Relaxed structures: P4/nmm WO3(001) on I41/a SrWO4(001)

1 cell of WO3(001) on 1 of SrWO4(001), with [100] along [100]; the film is strained by +2.0% and +2.0% in the plane and −2.1% along its normal. The learned potential PET-MAD placed the film on the substrate, for up to three pairs of terminations. DFT then relaxed up to 6 Å on each side of the interface, with the rest of the substrate held and the rest of the film rigid, and the same atoms of each slab alone.

The interface (64 O, 7 Sr and 19 W atoms), relaxed in r2SCAN+rVV10:
90
Lattice="5.4062 0 0 0 5.4062 0 0 0 57.6" pbc="T T F"
O 4.549 1.18 7.201
O 0.85 4.234 7.2
W 5.401 0.002 8.201
Sr 2.697 2.704 8.152
O 1.288 0.875 9.12
O 4.111 4.533 9.118
O 4.134 1.89 10.107
O 1.267 3.517 10.108
Sr 2.701 0 11.081
W 5.404 2.703 11.069
O 0.777 1.449 12.068
O 4.627 3.958 12.068
O 3.48 1.431 13.068
O 1.926 3.975 13.068
Sr 0 0 14.056
W 2.703 2.703 14.056
O 1.431 1.926 15.045
O 3.975 3.48 15.045
O 3.975 0.777 16.028
O 1.431 4.629 16.028
W 2.703 0 17.017
Sr 0 2.703 17.017
O 1.926 1.272 18.005
O 3.48 4.134 18.005
O 4.629 1.272 18.989
O 0.777 4.134 18.989
W 0 0 19.978
Sr 2.703 2.703 19.978
O 1.272 0.777 20.966
O 4.134 4.629 20.966
O 1.292 3.458 21.948
O 4.094 1.943 21.954
W 0.012 2.665 22.912
Sr 2.715 5.391 22.96
O 0.698 1.327 23.863
O 4.706 3.915 23.962
O 2.103 3.949 24.896
O 3.332 1.358 25.117
Sr 5.316 5.354 25.899
W 2.551 2.666 26.052
O 1.064 1.99 26.639
O 3.851 2.924 27.358
O 1.718 4.657 27.372
O 5.313 0.875 28.886
O 2.631 1.245 29.082
W 1.726 5.093 29.093
W 4.373 2.372 29.292
O 0.292 3.557 29.261
O 3.028 3.991 29.553
O 4.177 2.216 31.064
O 1.226 5.168 31.059
W 1.326 4.873 32.813
O 2.654 3.666 32.947
O 2.669 0.97 32.969
O 5.383 0.992 32.986
O 5.348 3.696 32.968
W 4.052 2.171 33.144
O 1.318 5.031 34.843
O 4.011 2.343 34.927
W 1.344 4.875 36.625
O 2.669 0.97 36.806
O 5.383 0.992 36.822
O 2.654 3.666 36.783
O 5.348 3.696 36.805
W 4.052 2.171 36.981
O 1.318 5.031 38.679
O 4.011 2.343 38.764
W 1.344 4.875 40.462
O 2.669 0.97 40.643
O 2.654 3.666 40.62
O 5.348 3.696 40.642
O 5.383 0.992 40.659
W 4.052 2.171 40.818
O 1.318 5.031 42.516
O 4.011 2.343 42.601
W 1.344 4.875 44.299
O 2.669 0.97 44.48
O 5.383 0.992 44.496
O 2.654 3.666 44.457
O 5.348 3.696 44.479
W 4.052 2.171 44.654
O 4.016 2.343 46.429
O 1.314 5.086 46.37
W 1.312 4.974 48.097
O 2.633 3.768 48.423
O 5.386 3.774 48.423
O 2.625 0.999 48.508
O 5.403 1.003 48.506
W 4.015 2.24 48.674
O 4.017 2.424 50.352

The strained slab of P4/nmm WO3(001) alone (36 O and 12 W atoms), relaxed in r2SCAN+rVV10:
48
Lattice="5.4062 0 0 0 5.4062 0 0 0 38.4" pbc="T T F"
O 1.26 5.049 7.601
W 1.419 5.037 9.281
O 2.654 1.024 9.476
O 5.292 1.003 9.533
O 2.654 3.647 9.46
O 5.292 3.667 9.52
W 4.094 2.335 9.858
O 1.291 5.014 11.516
O 4.016 2.345 11.59
W 1.326 4.846 13.278
O 2.658 0.951 13.498
O 5.373 0.973 13.515
O 2.644 3.648 13.476
O 5.338 3.677 13.497
W 4.042 2.152 13.673
O 1.308 5.012 15.372
O 4 2.324 15.456
W 1.334 4.857 17.154
O 2.658 0.951 17.335
O 2.644 3.648 17.312
O 5.338 3.677 17.334
O 5.373 0.973 17.351
W 4.042 2.152 17.51
O 1.308 5.012 19.208
O 4 2.324 19.293
W 1.334 4.857 20.991
O 2.644 3.648 21.149
O 2.658 0.951 21.172
O 5.373 0.973 21.188
O 5.338 3.677 21.171
W 4.042 2.152 21.347
O 1.308 5.012 23.045
O 4 2.324 23.13
W 1.334 4.857 24.828
O 2.658 0.951 25.009
O 5.373 0.973 25.025
O 2.644 3.648 24.986
O 5.338 3.677 25.008
W 4.042 2.152 25.183
O 1.304 5.068 26.899
O 4.006 2.324 26.958
W 1.302 4.955 28.626
O 2.614 0.98 29.037
O 5.393 0.984 29.035
O 2.623 3.75 28.952
O 5.376 3.756 28.952
W 4.005 2.222 29.203
O 4.007 2.406 30.881
